Relaxed structures: P-3m1 Ge2As2Te5(0001) on P63/mmc SrCuAs(0001)

2 cells of Ge2As2Te5(0001) on 2 of SrCuAs(0001), with [11-20] along [2-1-10]; the film is strained by +3.2% and +3.2% in the plane and −2.8% along its normal. The learned potential PET-MAD placed the film on the substrate, for up to three pairs of terminations. DFT then relaxed up to 6 Å on each side of the interface, with the rest of the substrate held and the rest of the film rigid, and the same atoms of each slab alone.

The interface (20 As, 12 Cu, 8 Ge, 12 Sr and 20 Te atoms), relaxed in r2SCAN+rVV10:
72
Lattice="-2.121 3.6737 0 -6.363 -3.6737 0 0 0 71.68" pbc="T T F"
Sr -6.303 -3.636 7.346
Cu -2.179 -1.258 9.038
As -2.147 1.211 9.024
As -4.235 -2.444 9.162
Cu -6.308 -1.192 9.176
Sr -4.231 0.007 11.207
Sr -0.011 -0.006 11.242
Cu -4.242 -2.449 13.337
As -6.363 -1.225 13.337
As -2.121 -1.225 13.337
Cu -2.121 1.225 13.337
Sr -4.242 0 15.465
Sr 0 0 15.465
As -4.242 -2.449 17.593
Cu -6.363 -1.225 17.593
Cu -2.121 -1.225 17.593
As -2.121 1.225 17.593
Sr -4.242 0 19.721
Sr 0 0 19.721
Cu -4.242 -2.449 21.849
As -6.363 -1.225 21.849
As -2.121 -1.225 21.849
Cu -2.121 1.225 21.849
Sr -4.242 0 23.977
Sr 0 0 23.977
As -4.242 -2.449 26.105
Cu -6.363 -1.225 26.105
Cu -2.121 -1.225 26.105
As -2.121 1.225 26.105
Sr -4.223 0.005 28.235
Sr -2.141 3.656 28.261
As -6.359 -1.234 30.272
Cu -6.39 1.199 30.323
As -4.234 2.442 30.414
Cu -2.066 1.249 30.52
Sr -4.329 -0.063 32.355
Te -2.118 1.321 34.481
Te -4.398 -2.539 34.596
As -0.417 0.025 36.064
As -4.63 0.134 36.183
Te -2.244 -1.155 37.837
Te -6.468 -1.141 37.844
Ge -4.538 -2.372 39.54
Ge -2.417 1.302 39.54
Te -4.316 0.091 41.278
Te -0.073 0.091 41.278
Ge -6.66 -1.134 43.017
Ge -2.418 -1.134 43.017
Te -4.348 -2.355 44.664
Te -2.227 1.319 44.664
As -4.584 0.13 46.508
As -0.342 0.13 46.508
Te -6.503 -1.126 47.982
Te -2.261 -1.126 47.982
Te -4.384 -2.375 50.974
Te -2.263 1.298 50.974
As -4.592 0.033 52.452
As -0.35 0.033 52.452
Te -6.468 -1.137 54.298
Te -2.226 -1.137 54.298
Ge -4.538 -2.372 55.948
Ge -2.417 1.302 55.948
Te -4.316 0.091 57.686
Te -0.073 0.091 57.686
Ge -6.66 -1.134 59.425
Ge -2.418 -1.134 59.425
Te -4.341 -2.352 61.071
Te -2.22 1.322 61.071
As -4.586 0.151 62.885
As -0.344 0.151 62.885
Te -6.479 -1.119 64.388
Te -2.237 -1.119 64.388

The strained slab of P-3m1 Ge2As2Te5(0001) alone (8 As, 8 Ge and 20 Te atoms), relaxed in r2SCAN+rVV10:
36
Lattice="-2.121 3.6737 0 -6.363 -3.6737 0 0 0 43.2" pbc="T T F"
Te -4.353 -2.408 6.655
Te -2.233 1.267 6.655
As -4.585 0.029 8.165
As -0.345 0.031 8.166
Te -6.461 -1.184 9.967
Te -2.219 -1.184 9.967
Ge -4.544 -2.394 11.661
Ge -2.423 1.28 11.661
Te -4.322 0.069 13.399
Te -0.08 0.069 13.399
Ge -6.666 -1.156 15.138
Ge -2.424 -1.156 15.138
Te -4.354 -2.377 16.785
Te -2.233 1.296 16.785
As -4.59 0.108 18.629
As -0.348 0.108 18.629
Te -6.51 -1.148 20.102
Te -2.268 -1.148 20.102
Te -4.39 -2.397 23.095
Te -2.269 1.276 23.095
As -4.598 0.011 24.573
As -0.356 0.011 24.573
Te -6.474 -1.159 26.419
Te -2.232 -1.159 26.419
Ge -4.544 -2.394 28.069
Ge -2.423 1.28 28.069
Te -4.322 0.069 29.806
Te -0.08 0.069 29.806
Ge -6.666 -1.156 31.546
Ge -2.424 -1.156 31.546
Te -4.347 -2.374 33.192
Te -2.226 1.3 33.192
As -4.592 0.129 35.006
As -0.35 0.129 35.006
Te -6.485 -1.142 36.508
Te -2.243 -1.142 36.508
